Relaxed structures: P4mm PbTiO3(100) on P43212 Cu2S(101)

3 cells of PbTiO3(100) on 1 of Cu2S(101), with [001] along [010]; the film is strained by +1.0% and −4.0% in the plane and +1.1% along its normal. The learned potential PET-MAD placed the film on the substrate, for up to three pairs of terminations. DFT then relaxed up to 6 Å on each side of the interface, with the rest of the substrate held and the rest of the film rigid, and the same atoms of each slab alone.

The interface (48 Cu, 45 O, 15 Pb, 24 S and 15 Ti atoms), relaxed in r2SCAN+rVV10:
147
Lattice="3.9683 0 0 0 11.8035 0 0 0 56" pbc="T T F"
S 2.312 8.39 7.366
Cu 0.335 9.281 7.755
S 0.281 11.798 8.353
Cu 2.308 10.469 8.541
Cu 2.368 1.155 8.666
Cu 3.381 7.188 8.808
S 1.907 3.257 9.139
Cu 3.878 4.151 9.632
Cu 1.49 8.325 9.903
Cu 0.446 1.541 10.204
Cu 0.301 10.56 10.293
S 0.519 6.276 10.409
Cu 2.539 5.673 11.262
Cu 2.267 3.015 11.362
S 2.293 9.864 11.36
Cu 3.635 7.995 11.763
Cu 1.633 0.177 12.061
S 3.648 1.327 12.306
S 1.974 4.513 13.13
Cu 0.005 5.604 13.444
Cu 1.332 9.548 13.445
Cu 0.652 2.766 13.759
S 0.01 7.798 14.065
Cu 3.963 11.735 14.084
Cu 1.979 7.152 14.998
S 1.994 11.089 15.018
Cu 2.636 4.317 15.324
Cu 1.99 1.479 15.639
Cu 3.316 9.338 15.638
S 3.958 2.57 15.952
S 1.974 5.847 16.868
Cu 0.005 6.938 17.181
Cu 1.332 10.882 17.182
Cu 0.652 4.1 17.496
Cu 3.963 1.265 17.822
S 0.01 9.132 17.802
Cu 1.979 8.486 18.736
S 1.994 0.62 18.755
Cu 2.636 5.651 19.061
Cu 1.99 2.813 19.376
Cu 3.316 10.672 19.375
S 3.958 3.904 19.689
S 1.974 7.182 20.605
Cu 1.332 0.413 20.919
Cu 0.005 8.272 20.919
Cu 0.652 5.434 21.234
S 0.01 10.466 21.539
Cu 3.963 2.599 21.559
S 1.994 1.954 22.492
Cu 1.979 9.82 22.473
Cu 2.636 6.985 22.798
Cu 3.316 0.203 23.113
Cu 1.99 4.147 23.113
S 3.958 5.238 23.427
S 1.729 8.386 24.318
Cu 3.689 9.466 24.513
Cu 1.792 1.856 24.768
S 0.378 11.675 25.075
Cu 0.497 4.044 25.321
Cu 0.377 6.677 25.255
Cu 2.387 11.107 26.036
S 2.447 3.502 26.265
Cu 3.826 1.601 26.36
Cu 2.551 8.049 26.425
Cu 1.835 5.573 27.04
S 3.849 6.517 27.549
Cu 1.945 2.06 27.903
S 1.839 9.788 27.862
Cu 3.781 10.81 28.209
S 0.053 1.31 28.701
Cu 0.483 8.255 28.875
Cu 1.737 11.525 29.562
O 0.177 8.005 30.789
O 2.152 6 30.937
O 0.155 4.04 31.005
Ti 3.931 6.09 31.05
O 2.139 2.054 31.125
Ti 3.95 2.176 31.071
O 2.127 10.03 31.07
Ti 3.942 9.973 31.195
O 0.197 0.05 31.276
Pb 1.904 4.119 32.764
Pb 1.935 0.256 32.937
O 0.153 6.084 32.895
O 0.19 2.111 33.005
Pb 1.905 8.024 33.044
O 0.148 9.735 33.024
O 0.173 0.069 34.936
Ti 3.952 2.186 34.945
O 2.136 5.999 34.914
O 2.142 2.059 34.973
O 0.183 4.054 34.953
Ti 3.942 6.059 34.977
O 0.199 7.926 34.982
O 2.131 9.867 34.958
Ti 3.95 10.026 34.986
Pb 1.848 0.258 36.911
O 0.197 2.017 36.913
Pb 1.848 4.192 36.911
O 0.197 5.951 36.913
Pb 1.848 8.127 36.911
O 0.197 9.886 36.913
O 0.194 0.069 38.882
O 2.14 1.982 38.883
Ti 3.949 2.165 38.88
O 0.194 4.003 38.882
O 2.14 5.917 38.883
Ti 3.949 6.099 38.88
O 0.194 7.938 38.882
O 2.14 9.851 38.883
Ti 3.949 10.034 38.88
Pb 1.848 0.258 40.85
O 0.197 2.017 40.852
Pb 1.848 4.192 40.85
O 0.197 5.951 40.852
Pb 1.848 8.127 40.85
O 0.197 9.886 40.852
O 0.194 0.069 42.821
O 2.14 1.982 42.822
Ti 3.949 2.165 42.819
O 0.194 4.003 42.821
O 2.14 5.917 42.822
Ti 3.949 6.099 42.819
O 0.194 7.938 42.821
O 2.14 9.851 42.822
Ti 3.949 10.034 42.819
Pb 1.841 0.26 44.743
Pb 1.841 4.195 44.743
Pb 1.841 8.129 44.743
O 0.203 2.012 44.769
O 0.203 5.946 44.769
O 0.203 9.881 44.769
O 0.225 0.083 46.781
O 2.132 1.99 46.763
Ti 3.933 2.125 46.797
O 0.225 4.018 46.781
O 2.132 5.924 46.763
Ti 3.933 6.059 46.797
O 0.225 7.952 46.781
O 2.132 9.859 46.763
Ti 3.933 9.994 46.797
Pb 1.668 0.241 48.629
Pb 1.668 4.176 48.629
Pb 1.668 8.11 48.629
O 0.235 2.045 48.659
O 0.235 5.979 48.659
O 0.235 9.914 48.659

The strained slab of P4mm PbTiO3(100) alone (45 O, 15 Pb and 15 Ti atoms), relaxed in r2SCAN+rVV10:
75
Lattice="3.9683 0 0 0 11.8035 0 0 0 30.72" pbc="T T F"
O 0.174 7.917 6.526
O 0.169 0.022 6.599
O 2.148 1.994 6.582
O 0.169 3.959 6.581
O 2.158 5.928 6.572
O 2.153 9.884 6.605
Ti 0.01 2.103 6.714
Ti 0.004 6.084 6.701
Ti 3.958 9.933 6.72
Pb 1.953 0.146 8.306
Pb 1.953 4.104 8.313
O 0.159 2.009 8.527
O 0.165 5.972 8.519
Pb 1.917 8.031 8.525
O 0.157 9.837 8.54
O 0.17 0.044 10.521
O 2.141 2.01 10.522
Ti 3.94 2.133 10.532
O 0.177 3.99 10.515
O 2.138 5.952 10.503
Ti 3.943 6.039 10.541
O 0.186 7.906 10.506
O 2.134 9.852 10.505
Ti 3.949 10.016 10.546
Pb 1.85 0.223 12.466
O 0.198 1.982 12.467
Pb 1.85 4.158 12.466
O 0.198 5.917 12.467
Pb 1.85 8.092 12.466
O 0.198 9.851 12.467
O 0.196 0.035 14.437
O 2.142 1.948 14.438
Ti 3.95 2.13 14.434
O 0.196 3.969 14.437
O 2.142 5.882 14.438
Ti 3.95 6.065 14.434
O 0.196 7.904 14.437
O 2.142 9.817 14.438
Ti 3.95 9.999 14.434
Pb 1.85 0.223 16.405
O 0.198 1.982 16.407
Pb 1.85 4.158 16.405
O 0.198 5.917 16.407
Pb 1.85 8.092 16.405
O 0.198 9.851 16.407
O 0.196 0.035 18.376
O 2.142 1.948 18.377
Ti 3.95 2.13 18.374
O 0.196 3.969 18.376
O 2.142 5.882 18.377
Ti 3.95 6.065 18.374
O 0.196 7.904 18.376
O 2.142 9.817 18.377
Ti 3.95 9.999 18.374
Pb 1.843 0.226 20.297
O 0.205 1.978 20.324
Pb 1.843 4.161 20.297
O 0.205 5.912 20.324
Pb 1.843 8.095 20.297
O 0.205 9.847 20.324
O 0.227 0.049 22.336
O 2.133 1.956 22.317
O 0.227 3.983 22.336
O 2.133 5.89 22.317
O 0.227 7.918 22.336
O 2.133 9.825 22.317
Ti 3.935 2.091 22.352
Ti 3.935 6.025 22.352
Ti 3.935 9.96 22.352
Pb 1.67 0.207 24.183
O 0.236 2.01 24.213
Pb 1.67 4.141 24.183
O 0.236 5.945 24.213
Pb 1.67 8.076 24.183
O 0.236 9.879 24.213

The interface (48 Cu, 45 O, 15 Pb, 24 S and 15 Ti atoms), relaxed in r2SCAN+rVV10:
147
Lattice="3.9683 0 0 0 11.8035 0 0 0 56" pbc="T T F"
S 2.312 8.39 7.106
Cu 0.335 9.281 7.495
S 0.281 11.798 8.093
Cu 2.308 10.469 8.281
Cu 2.368 1.155 8.406
Cu 3.381 7.188 8.548
S 1.907 3.257 8.879
Cu 3.878 4.151 9.372
Cu 1.49 8.325 9.643
Cu 0.446 1.541 9.943
Cu 0.301 10.56 10.032
S 0.519 6.276 10.148
Cu 2.539 5.673 11.002
Cu 2.267 3.015 11.102
S 2.293 9.864 11.1
Cu 3.635 7.995 11.503
Cu 1.633 0.177 11.801
S 3.648 1.327 12.046
S 1.974 4.513 12.87
Cu 0.005 5.604 13.184
Cu 1.332 9.548 13.185
Cu 0.652 2.766 13.499
S 0.01 7.798 13.805
Cu 3.963 11.735 13.824
Cu 1.979 7.152 14.738
S 1.994 11.089 14.758
Cu 2.636 4.317 15.063
Cu 1.99 1.479 15.378
Cu 3.316 9.338 15.378
S 3.958 2.57 15.692
S 1.974 5.847 16.608
Cu 0.005 6.938 16.921
Cu 1.332 10.882 16.922
Cu 0.652 4.1 17.236
S 0.01 9.132 17.542
Cu 3.963 1.265 17.561
S 1.994 0.62 18.495
Cu 1.979 8.486 18.476
Cu 2.636 5.651 18.801
Cu 1.99 2.813 19.116
Cu 3.316 10.672 19.115
S 3.958 3.904 19.429
S 1.974 7.182 20.345
Cu 1.332 0.413 20.659
Cu 0.005 8.272 20.659
Cu 0.652 5.434 20.974
Cu 3.963 2.599 21.299
S 0.01 10.466 21.279
S 1.994 1.954 22.232
Cu 1.979 9.82 22.213
Cu 2.636 6.985 22.538
Cu 3.316 0.203 22.852
Cu 1.99 4.147 22.853
S 3.958 5.238 23.167
S 1.678 8.392 24.018
Cu 3.635 9.508 24.225
Cu 1.737 1.809 24.527
S 0.424 11.641 24.838
Cu 0.51 4.055 25.041
Cu 0.243 6.728 24.971
S 2.46 3.521 25.936
Cu 2.427 11.043 25.947
Cu 2.444 8.236 26.137
Cu 3.732 1.495 26.157
Cu 1.845 5.654 26.665
S 3.842 6.534 27.246
Cu 1.763 2.268 27.593
Cu 0.424 8.628 27.691
Cu 0.419 11.191 27.833
S 2.263 9.863 27.9
S 3.879 1.472 28.489
Cu 1.675 0.741 29.605
O 2.482 0.356 31.235
Pb 3.828 6.488 31.17
O 2.44 8.316 31.247
Pb 3.901 10.293 31.206
O 2.462 4.428 31.279
Pb 0.081 2.704 31.366
Ti 2.207 0.516 33.143
O 2.433 2.423 33.129
Ti 2.192 8.391 33.134
O 0.411 0.426 33.153
O 0.398 4.37 33.192
Ti 2.215 4.498 33.163
O 2.466 6.375 33.157
O 0.391 8.291 33.154
O 2.468 10.284 33.155
O 2.434 0.422 35.138
Pb 0.109 10.439 35.149
Pb 0.116 2.573 35.172
O 2.436 4.353 35.154
Pb 0.123 6.533 35.173
O 2.43 8.288 35.153
O 0.407 0.383 37.103
Ti 2.216 0.565 37.099
O 2.429 2.404 37.101
O 0.407 4.317 37.103
Ti 2.216 4.5 37.099
O 2.429 6.338 37.101
O 0.407 8.252 37.103
Ti 2.216 8.434 37.099
O 2.429 10.273 37.101
O 2.432 0.417 39.072
Pb 0.115 2.592 39.07
O 2.432 4.351 39.072
Pb 0.115 6.527 39.07
O 2.432 8.286 39.072
Pb 0.115 10.461 39.07
O 0.407 0.383 41.042
Ti 2.216 0.565 41.039
O 2.429 2.404 41.041
O 0.407 4.317 41.042
Ti 2.216 4.5 41.039
O 2.429 6.338 41.041
O 0.407 8.252 41.042
Ti 2.216 8.434 41.039
O 2.429 10.273 41.041
O 2.432 0.417 43.011
Pb 0.115 2.592 43.01
O 2.432 4.351 43.011
Pb 0.115 6.527 43.01
O 2.432 8.286 43.011
Pb 0.115 10.461 43.01
Ti 2.211 0.563 44.938
Ti 2.211 4.497 44.938
Ti 2.211 8.432 44.938
O 0.407 0.425 44.964
O 2.418 2.409 44.959
O 0.407 4.36 44.964
O 2.418 6.344 44.959
O 0.407 8.294 44.964
O 2.418 10.278 44.959
O 2.398 0.433 46.939
O 2.398 4.368 46.939
O 2.398 8.302 46.939
Pb 0.182 2.551 47.075
Pb 0.182 6.486 47.075
Pb 0.182 10.42 47.075
Ti 2.224 0.556 48.761
Ti 2.224 4.49 48.761
Ti 2.224 8.425 48.761
O 0.415 0.434 48.895
O 2.399 2.399 48.908
O 0.415 4.368 48.895
O 2.399 6.333 48.908
O 0.415 8.303 48.895
O 2.399 10.268 48.908

The strained slab of P4mm PbTiO3(100) alone (45 O, 15 Pb and 15 Ti atoms), relaxed in r2SCAN+rVV10:
75
Lattice="3.9683 0 0 0 11.8035 0 0 0 30.72" pbc="T T F"
O 2.477 0.445 6.539
O 2.479 4.379 6.539
O 2.478 8.31 6.537
Pb 3.909 2.573 6.567
Pb 3.912 6.507 6.566
Pb 3.914 10.45 6.567
O 0.406 0.386 8.431
Ti 2.208 0.522 8.402
O 2.467 2.415 8.416
O 0.406 4.321 8.436
Ti 2.209 4.456 8.399
O 2.47 6.349 8.417
O 0.406 8.256 8.432
Ti 2.21 8.39 8.395
O 2.468 10.284 8.414
O 2.444 0.409 10.426
O 2.445 4.343 10.428
Pb 0.116 6.528 10.45
O 2.445 8.28 10.427
Pb 0.12 2.593 10.453
Pb 0.116 10.457 10.452
O 0.415 0.379 12.377
Ti 2.224 0.561 12.374
O 2.437 2.4 12.376
O 0.415 4.313 12.377
Ti 2.224 4.495 12.374
O 2.437 6.334 12.376
O 0.415 8.248 12.377
Ti 2.224 8.43 12.374
O 2.437 10.269 12.376
O 2.439 0.413 14.346
Pb 0.123 2.588 14.345
O 2.439 4.347 14.346
Pb 0.123 6.523 14.345
O 2.439 8.282 14.346
Pb 0.123 10.457 14.345
O 0.415 0.379 16.317
Ti 2.224 0.561 16.313
O 2.437 2.4 16.315
O 0.415 4.313 16.317
Ti 2.224 4.495 16.313
O 2.437 6.334 16.315
O 0.415 8.248 16.317
Ti 2.224 8.43 16.313
O 2.437 10.269 16.315
O 2.439 0.413 18.286
Pb 0.123 2.588 18.284
O 2.439 4.347 18.286
Pb 0.123 6.523 18.284
O 2.439 8.282 18.286
Pb 0.123 10.457 18.284
O 0.415 0.421 20.239
Ti 2.219 0.559 20.212
O 2.426 2.405 20.234
O 0.415 4.356 20.239
Ti 2.219 4.494 20.212
O 2.426 6.34 20.234
O 0.415 8.29 20.239
Ti 2.219 8.428 20.212
O 2.426 10.274 20.234
O 2.405 0.429 22.214
O 2.405 4.364 22.214
O 2.405 8.298 22.214
Pb 0.19 2.547 22.35
Pb 0.19 6.482 22.35
Pb 0.19 10.416 22.35
Ti 2.232 0.552 24.036
Ti 2.232 4.486 24.036
Ti 2.232 8.421 24.036
O 0.423 0.43 24.17
O 2.407 2.395 24.183
O 0.423 4.364 24.17
O 2.407 6.33 24.183
O 0.423 8.299 24.17
O 2.407 10.264 24.183
